Relaxed structures: Pm-3m SrTiO3(100) on Pbca ZnSb(100)

4 cells of SrTiO3(100) on 1 of ZnSb(100), with [001] along [010]; the film is strained by +3.8% and −1.4% in the plane and −0.4% along its normal. The learned potential PET-MAD placed the film on the substrate, for up to three pairs of terminations. DFT then relaxed up to 6 Å on each side of the interface, with the rest of the substrate held and the rest of the film rigid, and the same atoms of each slab alone.

The interface (60 O, 32 Sb, 20 Sr, 20 Ti and 32 Zn atoms), relaxed in r2SCAN+rVV10:
164
Lattice="7.6915 0 0 0 8.0971 0 0 0 57.6" pbc="T T F"
Sb 7.013 0.849 6.676
Sb 4.516 4.879 6.668
Zn 0.891 2.4 7.995
Zn 2.954 6.443 7.988
Zn 5.024 1.188 8.335
Zn 6.511 5.238 8.324
Sb 3.299 3.208 8.631
Sb 0.543 7.261 8.625
Sb 7.036 3.211 10.062
Sb 4.499 7.255 10.063
Zn 0.803 1.007 10.725
Zn 3.041 5.053 10.726
Zn 4.645 3.007 11.18
Zn 6.894 7.056 11.177
Sb 3.206 0.886 11.836
Sb 0.639 4.934 11.836
Sb 7.052 0.886 13.171
Sb 4.485 4.934 13.171
Zn 0.808 3.025 13.811
Zn 3.038 7.073 13.811
Zn 4.654 1.024 14.293
Zn 6.884 5.072 14.293
Sb 3.206 3.163 14.933
Sb 0.639 7.211 14.933
Sb 7.052 3.163 16.268
Sb 4.485 7.211 16.268
Zn 0.808 1.024 16.908
Zn 3.038 5.072 16.908
Zn 4.654 3.025 17.39
Zn 6.884 7.073 17.39
Sb 3.206 0.886 18.03
Sb 0.639 4.934 18.03
Sb 7.052 0.886 19.365
Sb 4.485 4.934 19.365
Zn 0.808 3.025 20.005
Zn 3.038 7.073 20.005
Zn 4.654 1.024 20.487
Zn 6.884 5.072 20.487
Sb 3.206 3.163 21.127
Sb 0.639 7.211 21.127
Sb 7.052 3.163 22.462
Sb 4.485 7.211 22.462
Zn 0.808 1.024 23.102
Zn 3.038 5.072 23.102
Zn 4.654 3.025 23.584
Zn 6.884 7.073 23.584
Sb 3.206 0.886 24.224
Sb 0.639 4.934 24.224
Sb 7.039 0.876 25.529
Sb 4.497 4.968 25.514
Zn 0.699 3.021 26.233
Zn 3.075 7.072 26.236
Zn 6.886 5.083 26.646
Zn 4.662 1.021 26.698
Sb 3.146 3.259 27.262
Sb 0.68 7.276 27.324
Sb 7.153 3.392 28.775
Sb 4.533 7.259 28.791
Zn 1.111 1.298 28.944
Zn 2.812 5.224 29.148
Zn 4.805 2.437 29.222
Zn 6.973 6.246 29.469
Sb 3.146 0.959 30.527
Sb 1.006 4.998 31.086
O 1.655 5.651 33.007
O 1.38 1.384 33.245
O 5.469 1.361 33.24
O 5.287 5.417 33.206
Sr 3.461 3.269 33.34
Sr 7.283 7.39 33.329
Sr 7.223 3.178 33.391
Sr 3.486 7.321 33.36
O 7.309 5.422 35.015
Ti 1.511 1.242 35.078
Ti 5.366 1.242 35.094
O 3.437 1.374 35.093
O 5.354 3.397 35.143
O 1.521 3.452 35.054
Ti 5.367 5.305 35.05
O 3.424 5.415 35.143
O 1.515 7.442 35.144
O 5.37 7.439 35.148
Ti 1.524 5.331 35.167
O 7.283 1.366 35.261
O 1.487 5.4 37.042
O 1.556 1.394 37.093
O 5.325 1.354 37.099
Sr 3.465 3.306 37.107
Sr 7.27 3.309 37.12
O 5.395 5.41 37.08
Sr 3.468 7.409 37.122
Sr 7.266 7.408 37.115
Ti 1.523 1.342 39.008
O 3.445 1.342 39.008
Ti 5.368 1.342 39.008
O 7.291 1.342 39.008
O 1.523 3.366 39.008
O 5.368 3.366 39.008
Ti 1.523 5.391 39.008
O 3.445 5.391 39.008
Ti 5.368 5.391 39.008
O 7.291 5.391 39.008
O 1.523 7.415 39.008
O 5.368 7.415 39.008
O 1.523 1.342 40.951
O 5.368 1.342 40.951
Sr 3.445 3.366 40.951
Sr 7.291 3.366 40.951
O 1.523 5.391 40.951
O 5.368 5.391 40.951
Sr 3.445 7.415 40.951
Sr 7.291 7.415 40.951
Ti 1.523 1.342 42.893
O 3.445 1.342 42.893
Ti 5.368 1.342 42.893
O 7.291 1.342 42.893
O 1.523 3.366 42.893
O 5.368 3.366 42.893
Ti 1.523 5.391 42.893
O 3.445 5.391 42.893
Ti 5.368 5.391 42.893
O 7.291 5.391 42.893
O 1.523 7.415 42.893
O 5.368 7.415 42.893
O 1.523 1.342 44.836
O 5.368 1.342 44.836
Sr 3.445 3.366 44.836
Sr 7.291 3.366 44.836
O 1.523 5.391 44.836
O 5.368 5.391 44.836
Sr 3.445 7.415 44.836
Sr 7.291 7.415 44.836
Ti 1.519 1.25 46.751
Ti 5.365 1.25 46.751
O 3.448 1.425 46.773
O 7.294 1.425 46.773
O 1.525 3.445 46.759
O 5.371 3.445 46.759
Ti 1.519 5.298 46.751
Ti 5.365 5.298 46.751
O 3.448 5.473 46.773
O 7.294 5.473 46.773
O 1.525 7.493 46.759
O 5.371 7.493 46.759
O 1.526 1.33 48.711
O 5.371 1.33 48.711
O 1.526 5.379 48.711
O 5.371 5.379 48.711
Sr 3.441 3.401 48.816
Sr 7.287 3.401 48.816
Sr 3.441 7.45 48.816
Sr 7.287 7.45 48.816
Ti 1.514 1.467 50.545
Ti 5.36 1.467 50.545
Ti 1.514 5.516 50.545
Ti 5.36 5.516 50.545
O 1.526 3.265 50.563
O 5.371 3.265 50.563
O 1.526 7.313 50.563
O 5.371 7.313 50.563
O 3.453 1.263 50.707
O 7.299 1.263 50.707
O 3.453 5.312 50.707
O 7.299 5.312 50.707

The strained slab of Pm-3m SrTiO3(100) alone (60 O, 20 Sr and 20 Ti atoms), relaxed in r2SCAN+rVV10:
100
Lattice="7.6915 0 0 0 8.0971 0 0 0 30.72" pbc="T T F"
O 1.802 1.539 6.601
O 5.646 1.545 6.601
O 1.801 5.593 6.601
O 5.648 5.588 6.601
Sr 3.726 3.413 6.82
Sr 7.569 3.413 6.82
Sr 3.723 7.462 6.821
Sr 7.571 7.461 6.821
Ti 1.802 1.396 8.492
Ti 5.648 1.396 8.492
O 3.724 1.509 8.546
O 7.57 1.511 8.545
O 1.802 3.546 8.533
O 5.646 3.546 8.536
Ti 1.802 5.444 8.492
Ti 5.648 5.444 8.492
O 3.724 5.559 8.545
O 7.57 5.558 8.546
O 1.801 7.594 8.536
O 5.648 7.594 8.533
O 1.801 1.508 10.485
O 5.647 1.506 10.485
Sr 3.724 3.471 10.538
Sr 7.57 3.472 10.538
O 1.801 5.555 10.485
O 5.647 5.557 10.485
Sr 3.724 7.52 10.538
Sr 7.57 7.52 10.538
Ti 1.802 1.483 12.414
O 3.724 1.483 12.414
Ti 5.647 1.483 12.414
O 7.57 1.483 12.414
O 1.802 3.507 12.414
O 5.647 3.507 12.414
Ti 1.802 5.531 12.414
O 3.724 5.531 12.414
Ti 5.647 5.531 12.414
O 7.57 5.531 12.414
O 1.802 7.556 12.414
O 5.647 7.556 12.414
O 1.802 1.483 14.357
O 5.647 1.483 14.357
Sr 3.724 3.507 14.357
Sr 7.57 3.507 14.357
O 1.802 5.531 14.357
O 5.647 5.531 14.357
Sr 3.724 7.556 14.357
Sr 7.57 7.556 14.357
Ti 1.802 1.483 16.299
O 3.724 1.483 16.299
Ti 5.647 1.483 16.299
O 7.57 1.483 16.299
O 1.802 3.507 16.299
O 5.647 3.507 16.299
Ti 1.802 5.531 16.299
O 3.724 5.531 16.299
Ti 5.647 5.531 16.299
O 7.57 5.531 16.299
O 1.802 7.556 16.299
O 5.647 7.556 16.299
O 1.802 1.483 18.242
O 5.647 1.483 18.242
Sr 3.724 3.507 18.242
Sr 7.57 3.507 18.242
O 1.802 5.531 18.242
O 5.647 5.531 18.242
Sr 3.724 7.556 18.242
Sr 7.57 7.556 18.242
Ti 1.798 1.39 20.157
Ti 5.644 1.39 20.157
O 3.727 1.566 20.18
O 7.572 1.566 20.18
O 1.804 3.585 20.166
O 5.65 3.585 20.166
Ti 1.798 5.439 20.157
Ti 5.644 5.439 20.157
O 3.727 5.614 20.18
O 7.572 5.614 20.18
O 1.804 7.634 20.166
O 5.65 7.634 20.166
O 1.805 1.471 22.117
O 5.65 1.471 22.117
O 1.805 5.519 22.117
O 5.65 5.519 22.117
Sr 3.72 3.542 22.222
Sr 7.566 3.542 22.222
Sr 3.72 7.591 22.222
Sr 7.566 7.591 22.222
Ti 1.793 1.608 23.952
Ti 5.639 1.608 23.952
O 1.805 3.405 23.97
O 5.65 3.405 23.97
Ti 1.793 5.657 23.952
Ti 5.639 5.657 23.952
O 1.805 7.454 23.97
O 5.65 7.454 23.97
O 3.732 1.404 24.113
O 7.578 1.404 24.113
O 3.732 5.453 24.113
O 7.578 5.453 24.113

The interface (60 O, 32 Sb, 20 Sr, 20 Ti and 32 Zn atoms), relaxed in r2SCAN+rVV10:
164
Lattice="7.6915 0 0 0 8.0971 0 0 0 57.6" pbc="T T F"
Sb 7.013 0.849 6.681
Sb 4.516 4.879 6.673
Zn 0.891 2.4 7.999
Zn 2.954 6.443 7.993
Zn 5.024 1.188 8.34
Zn 6.511 5.238 8.329
Sb 3.299 3.208 8.636
Sb 0.543 7.261 8.63
Sb 7.036 3.211 10.067
Sb 4.499 7.255 10.068
Zn 0.803 1.007 10.729
Zn 3.041 5.053 10.731
Zn 4.645 3.007 11.185
Zn 6.894 7.056 11.181
Sb 3.206 0.886 11.841
Sb 0.639 4.934 11.841
Sb 7.052 0.886 13.176
Sb 4.485 4.934 13.176
Zn 0.808 3.025 13.816
Zn 3.038 7.073 13.816
Zn 4.654 1.024 14.298
Zn 6.884 5.072 14.298
Sb 3.206 3.163 14.938
Sb 0.639 7.211 14.938
Sb 7.052 3.163 16.273
Sb 4.485 7.211 16.273
Zn 0.808 1.024 16.913
Zn 3.038 5.072 16.913
Zn 4.654 3.025 17.395
Zn 6.884 7.073 17.395
Sb 3.206 0.886 18.035
Sb 0.639 4.934 18.035
Sb 7.052 0.886 19.37
Sb 4.485 4.934 19.37
Zn 0.808 3.025 20.01
Zn 3.038 7.073 20.01
Zn 4.654 1.024 20.492
Zn 6.884 5.072 20.492
Sb 3.206 3.163 21.132
Sb 0.639 7.211 21.132
Sb 7.052 3.163 22.467
Sb 4.485 7.211 22.467
Zn 0.808 1.024 23.107
Zn 3.038 5.072 23.107
Zn 4.654 3.025 23.589
Zn 6.884 7.073 23.589
Sb 3.206 0.886 24.229
Sb 0.639 4.934 24.229
Sb 7.02 0.908 25.536
Sb 4.515 4.957 25.536
Zn 0.768 3.015 26.216
Zn 3.075 7.064 26.216
Zn 4.631 1.008 26.706
Zn 6.904 5.057 26.706
Sb 3.184 3.237 27.284
Sb 0.659 7.285 27.284
Sb 7.172 3.243 28.778
Sb 4.361 7.292 28.779
Zn 1.141 1.159 29.112
Zn 2.701 5.207 29.113
Zn 4.754 2.549 29.405
Zn 6.78 6.6 29.406
Sb 3.221 0.956 30.698
Sb 0.62 5.004 30.698
O 5.763 0.324 33.359
O 5.774 4.374 33.373
Ti 3.873 0.098 33.526
O 1.895 0.317 33.495
O 7.689 2.362 33.522
Ti 7.667 4.146 33.528
O 1.95 4.364 33.483
O 3.845 6.411 33.52
Ti 7.689 0.129 33.586
O 3.846 2.385 33.573
Ti 3.844 4.177 33.587
O 0.002 6.434 33.571
Sr 1.924 2.174 35.301
Sr 5.757 2.181 35.313
Sr 1.921 6.232 35.302
Sr 5.779 6.22 35.308
O 3.89 0.29 35.393
O 7.624 0.321 35.41
O 7.662 4.341 35.394
O 3.897 4.372 35.41
Ti 3.854 0.139 37.346
O 1.92 0.27 37.318
O 3.792 2.35 37.338
Ti 0.002 4.187 37.346
O 1.925 4.428 37.331
O 7.64 6.399 37.34
Ti 7.684 0.144 37.365
O 5.766 0.384 37.377
O 0.053 2.345 37.353
Ti 3.844 4.193 37.366
O 5.771 4.319 37.366
O 3.897 6.394 37.354
O 0 0.245 39.282
O 3.846 0.245 39.282
Sr 1.923 2.269 39.282
Sr 5.769 2.269 39.282
O 0 4.294 39.282
O 3.846 4.294 39.282
Sr 1.923 6.318 39.282
Sr 5.769 6.318 39.282
Ti 0 0.245 41.224
O 1.923 0.245 41.224
Ti 3.846 0.245 41.224
O 5.769 0.245 41.224
O 0 2.269 41.224
O 3.846 2.269 41.224
Ti 0 4.294 41.224
O 1.923 4.294 41.224
Ti 3.846 4.294 41.224
O 5.769 4.294 41.224
O 0 6.318 41.224
O 3.846 6.318 41.224
O 0 0.245 43.167
O 3.846 0.245 43.167
Sr 1.923 2.269 43.167
Sr 5.769 2.269 43.167
O 0 4.294 43.167
O 3.846 4.294 43.167
Sr 1.923 6.318 43.167
Sr 5.769 6.318 43.167
Ti 0 0.245 45.109
O 1.923 0.245 45.109
Ti 3.846 0.245 45.109
O 5.769 0.245 45.109
O 0 2.269 45.109
O 3.846 2.269 45.109
Ti 0 4.294 45.109
O 1.923 4.294 45.109
Ti 3.846 4.294 45.109
O 5.769 4.294 45.109
O 0 6.318 45.109
O 3.846 6.318 45.109
O 0.001 0.217 47.032
O 3.847 0.217 47.032
Sr 1.92 2.307 46.981
Sr 5.766 2.307 46.981
O 0.001 4.266 47.032
O 3.847 4.266 47.032
Sr 1.92 6.356 46.981
Sr 5.766 6.356 46.981
O 1.924 0.211 48.973
O 5.77 0.211 48.973
Ti 3.844 0.34 49.032
Ti 7.69 0.34 49.032
O 0 2.228 48.993
O 3.846 2.228 48.993
O 1.924 4.26 48.973
O 5.77 4.26 48.973
Ti 3.844 4.388 49.032
Ti 7.69 4.388 49.032
O 0 6.277 48.993
O 3.846 6.277 48.993
Sr 1.922 2.373 50.703
Sr 5.768 2.373 50.703
Sr 1.922 6.421 50.703
Sr 5.768 6.421 50.703
O 0.001 0.178 50.917
O 3.847 0.178 50.917
O 0.001 4.226 50.917
O 3.847 4.226 50.917

The strained slab of Pm-3m SrTiO3(100) alone (60 O, 20 Sr and 20 Ti atoms), relaxed in r2SCAN+rVV10:
100
Lattice="7.6915 0 0 0 8.0971 0 0 0 30.72" pbc="T T F"
O 1.92 0.383 6.628
O 5.766 0.382 6.603
O 1.92 4.431 6.602
O 5.766 4.432 6.628
Ti 3.847 0.172 6.775
Ti 7.684 0.172 6.775
O 3.846 2.434 6.771
O 7.686 2.434 6.772
Ti 0.001 4.22 6.775
Ti 3.839 4.22 6.775
O 0 6.482 6.771
O 3.84 6.482 6.772
Sr 1.92 2.219 8.499
Sr 5.766 2.239 8.506
Sr 1.92 6.288 8.505
Sr 5.766 6.268 8.499
O 3.858 0.356 8.609
O 7.673 0.356 8.609
O 0.012 4.405 8.609
O 3.828 4.404 8.609
O 1.92 0.257 10.544
O 5.765 4.305 10.544
Ti 3.853 0.187 10.568
Ti 7.678 0.187 10.568
O 5.765 0.486 10.567
O 0.105 2.398 10.556
O 3.734 2.397 10.556
Ti 0.007 4.235 10.568
Ti 3.832 4.235 10.567
O 1.92 4.535 10.567
O 3.951 6.446 10.556
O 7.58 6.446 10.556
O 3.842 0.293 12.491
O 7.688 0.293 12.491
Sr 1.919 2.318 12.491
Sr 5.765 2.318 12.491
O 3.842 4.342 12.491
O 7.688 4.342 12.491
Sr 1.919 6.366 12.491
Sr 5.765 6.366 12.491
O 1.919 0.293 14.434
Ti 3.842 0.293 14.434
O 5.765 0.293 14.434
Ti 7.688 0.293 14.434
O 3.842 2.318 14.434
O 7.688 2.318 14.434
O 1.919 4.342 14.434
Ti 3.842 4.342 14.434
O 5.765 4.342 14.434
Ti 7.688 4.342 14.434
O 3.842 6.366 14.434
O 7.688 6.366 14.434
O 3.842 0.293 16.377
O 7.688 0.293 16.377
Sr 1.919 2.318 16.377
Sr 5.765 2.318 16.377
O 3.842 4.342 16.377
O 7.688 4.342 16.377
Sr 1.919 6.366 16.377
Sr 5.765 6.366 16.377
O 1.919 0.293 18.319
Ti 3.842 0.293 18.319
O 5.765 0.293 18.319
Ti 7.688 0.293 18.319
O 3.842 2.318 18.319
O 7.688 2.318 18.319
O 1.919 4.342 18.319
Ti 3.842 4.342 18.319
O 5.765 4.342 18.319
Ti 7.688 4.342 18.319
O 3.842 6.366 18.319
O 7.688 6.366 18.319
O 3.843 0.266 20.242
O 7.689 0.266 20.242
Sr 1.917 2.356 20.191
Sr 5.762 2.356 20.191
O 3.843 4.314 20.242
O 7.689 4.314 20.242
Sr 1.917 6.404 20.191
Sr 5.762 6.404 20.191
O 1.92 0.26 22.183
O 5.766 0.26 22.183
Ti 3.841 0.388 22.242
Ti 7.686 0.388 22.242
O 3.843 2.276 22.203
O 7.688 2.276 22.203
O 1.92 4.308 22.183
O 5.766 4.308 22.183
Ti 3.841 4.437 22.242
Ti 7.686 4.437 22.242
O 3.843 6.325 22.203
O 7.688 6.325 22.203
Sr 1.918 2.421 23.913
Sr 5.764 2.421 23.913
Sr 1.918 6.47 23.913
Sr 5.764 6.47 23.913
O 3.844 0.226 24.127
O 7.689 0.226 24.127
O 3.844 4.275 24.127
O 7.689 4.275 24.127
